Relaxed crystal structures

ScZr2S4 (Cmmm), relaxed in r2SCAN:
{"group": "Cmmm", "cell": {"a": 7.369, "b": 10.219, "c": 3.672}, "sites": [["Sc", "2a", 0, 0, 0], ["Zr", "4f", 0.25, 0.25, 0.5], ["S", "4h", 0.2475, 0, 0.5], ["S", "4i", 0, 0.2568, 0]]}

PbNb2S4 (R-3m), relaxed in r2SCAN:
{"group": "R-3m", "cell": {"a": 3.379, "c": 45.108}, "sites": [["Pb", "3a", 0, 0, 0], ["Nb", "6c", 0, 0, 0.4323], ["S", "6c", 0, 0, 0.0646], ["S", "6c", 0, 0, 0.1325]]}

ScZr2S4 (P4/mmm), relaxed in r2SCAN:
{"group": "P4/mmm", "cell": {"a": 5.175, "c": 5.143}, "sites": [["Sc", "1c", 0.5, 0.5, 0], ["Zr", "2e", 0, 0.5, 0.5], ["S", "1d", 0.5, 0.5, 0.5], ["S", "1b", 0, 0, 0.5], ["S", "2f", 0, 0.5, 0]]}

Zr2TiS4 (C2/m), relaxed in PBEsol:
{"group": "I2/m", "cell": {"a": 6.112, "b": 3.437, "c": 12.178, "beta": 89.33}, "sites": [["Ti", "2a", 0, 0, 0], ["Zr", "4i", 0.9928, 0, 0.2541], ["S", "4i", 0.3308, 0, 0.3832], ["S", "4i", 0.3241, 0, 0.8836]]}

BiTa2S4 (R-3m), relaxed in PBEsol:
{"group": "R-3m", "cell": {"a": 3.33, "c": 43.773}, "sites": [["Bi", "3a", 0, 0, 0], ["Ta", "6c", 0, 0, 0.4328], ["S", "6c", 0, 0, 0.0643], ["S", "6c", 0, 0, 0.1344]]}

La2ThS4 (I-42d), relaxed in r2SCAN:
{"group": "I-42d", "cell": {"a": 8.639, "c": 8.744}, "sites": [["Th", "4a", 0, 0, 0], ["La", "8d", 0.3849, 0.25, 0.125], ["S", "16e", 0.0744, 0.3209, 0.9553]]}

La2YS4 (I-42d), relaxed in r2SCAN:
{"group": "I-42d", "cell": {"a": 8.551, "c": 8.755}, "sites": [["Y", "4a", 0, 0, 0], ["La", "8d", 0.3785, 0.25, 0.125], ["S", "16e", 0.0723, 0.3162, 0.9538]]}

ScHf2S4 (Cmmm), relaxed in PBEsol:
{"group": "Cmmm", "cell": {"a": 7.213, "b": 9.994, "c": 3.587}, "sites": [["Sc", "2a", 0, 0, 0], ["Hf", "4f", 0.25, 0.25, 0.5], ["S", "4h", 0.254, 0, 0.5], ["S", "4i", 0, 0.2612, 0]]}

ScHf2S4 (Amm2), relaxed in r2SCAN:
{"group": "Amm2", "cell": {"a": 3.653, "b": 7.263, "c": 10.088}, "sites": [["Sc", "2a", 0, 0, 0], ["Hf", "4e", 0.5, 0.2387, 0.2461], ["S", "4e", 0.5, 0.251, -0.0028], ["S", "2a", 0, 0, 0.259], ["S", "2a", 0, 0, 0.7406]]}
